Relaxed structures from a DFT study of these cases:
- the sublimation Ga2(C2H7N2)2(Me)4(s) → Ga2(C2H7N2)2(Me)4(g) (C2H7N2 has SMILES CN(C)[NH-]); molecular crystal, 1 formula unit per primitive cell
- the sublimation 1/2 Ga2(C2H7N2)2(Me)4(s) → GaC4H13N2(g) (C2H7N2 has SMILES CN(C)[NH-]); molecular crystal, 1 formula unit per primitive cell
- gaseous Ga2(C2H7N2)2(Me)4 in the saturated vapor over solid Ga2(C2H7N2)2(Me)4 (C2H7N2 has SMILES CN(C)[NH-]); molecular crystal, 1 formula unit per primitive cell
- gaseous GaC4H13N2 in the saturated vapor over solid Ga2(C2H7N2)2(Me)4 (C2H7N2 has SMILES CN(C)[NH-]); molecular crystal, 1 formula unit per primitive cell
- gaseous Ga2(C2H7N2)2(Me)4 (C2H7N2 has SMILES CN(C)[NH-]); 1 formula unit per primitive cell
- gaseous GaC4H13N2, the monomer of Ga2(C2H7N2)2(Me)4 (C2H7N2 has SMILES CN(C)[NH-]); 1 formula unit per primitive cell

They can include metastable forms, forms that only their symmetry keeps from distorting, and reference structures, such as a clean host or a free molecule. Many lattices were held, and may come from another functional.

The crystal (GaC4H13N2), relaxed in rev-vdW-DF2 with the lattice free:
{"group": "P-1", "cell": {"a": 6.623, "b": 7.944, "c": 8.127, "alpha": 113.76, "beta": 95.8, "gamma": 106.25}, "sites": [["C", "2i", 0.2048, 0.3808, 0.3437], ["C", "2i", 0.2173, 0.2512, 0.7782], ["C", "2i", 0.2505, 0.8954, 0.054], ["C", "2i", 0.2513, 0.7225, 0.4843], ["Ga", "2i", 0.0118, 0.7076, 0.0877], ["H", "2i", 0.1036, 0.2346, 0.233], ["H", "2i", 0.1528, 0.1434, 0.631], ["H", "2i", 0.1887, 0.8342, 0.4762], ["H", "2i", 0.1939, 0.3824, 0.4785], ["H", "2i", 0.1971, 0.9857, 0.9987], ["H", "2i", 0.2347, 0.7157, 0.6151], ["H", "2i", 0.3142, 0.5829, 0.161], ["H", "2i", 0.3144, 0.3924, 0.7845], ["H", "2i", 0.3251, 0.2, 0.8435], ["H", "2i", 0.3341, 0.8148, 0.9573], ["H", "2i", 0.3701, 0.9958, 0.1873], ["H", "2i", 0.3762, 0.408, 0.3327], ["H", "2i", 0.4266, 0.7684, 0.4842], ["N", "2i", 0.1265, 0.5302, 0.3292], ["N", "2i", 0.1497, 0.5377, 0.1571]]}

A free molecule (8 C, 2 Ga, 26 H and 4 N atoms), relaxed in rev-vdW-DF2:
40
pbc="F F F"
H 3.512 1.687 -0.715
H 2.159 2.007 -1.857
H 2.843 3.346 -0.897
H 3.034 1.858 1.741
H 2.389 3.509 1.438
H 1.362 2.292 2.243
H -3.512 -1.687 0.715
H -2.159 -2.007 1.857
H -2.843 -3.346 0.897
H -3.034 -1.858 -1.741
H -2.389 -3.509 -1.438
H -1.362 -2.292 -2.243
H 1.379 -1.057 3.04
H 0.617 -2.259 1.962
H -0.259 -1.645 3.388
H -1.246 2.484 1.27
H -0.981 2.088 2.988
H -2.386 1.416 2.135
H -1.379 1.057 -3.04
H -0.617 2.259 -1.962
H 0.259 1.645 -3.388
H 1.246 -2.484 -1.27
H 0.981 -2.088 -2.988
H 2.386 -1.416 -2.135
H 2.086 0.087 0.4
H -2.086 -0.087 -0.4
N 1.594 2.042 0.168
N -1.594 -2.042 -0.168
C 2.58 2.278 -0.88
C 2.124 2.442 1.467
C -2.58 -2.278 0.88
C -2.124 -2.442 -1.467
C 0.429 -1.365 2.576
C -1.323 1.685 2.023
C -0.429 1.365 -2.576
C 1.323 -1.685 -2.023
N 1.233 0.647 0.195
N -1.233 -0.647 -0.195
Ga -0.284 0.102 1.461
Ga 0.284 -0.102 -1.461

A free molecule (4 C, 1 Ga, 13 H and 2 N atoms), relaxed in rev-vdW-DF2:
20
pbc="F F F"
H -0.702 0.741 -1.367
H -2.836 1.07 -0.104
H -2.457 -0.487 0.707
H -2.689 0.995 1.686
H -1.01 2.86 -0.072
H -0.97 2.679 1.716
H 0.524 2.434 0.759
H 2.623 -1.366 -2.47
H 1.003 -0.968 -3.106
H 1.356 -2.607 -2.493
H 1.028 -1.085 2.013
H 2.651 -1.463 1.358
H 1.384 -2.705 1.336
N -0.303 0.318 -0.514
N -0.852 0.858 0.674
Ga 0.984 -0.995 -0.53
C -2.285 0.597 0.743
C -0.563 2.283 0.773
C 1.544 -1.534 -2.335
C 1.571 -1.626 1.227
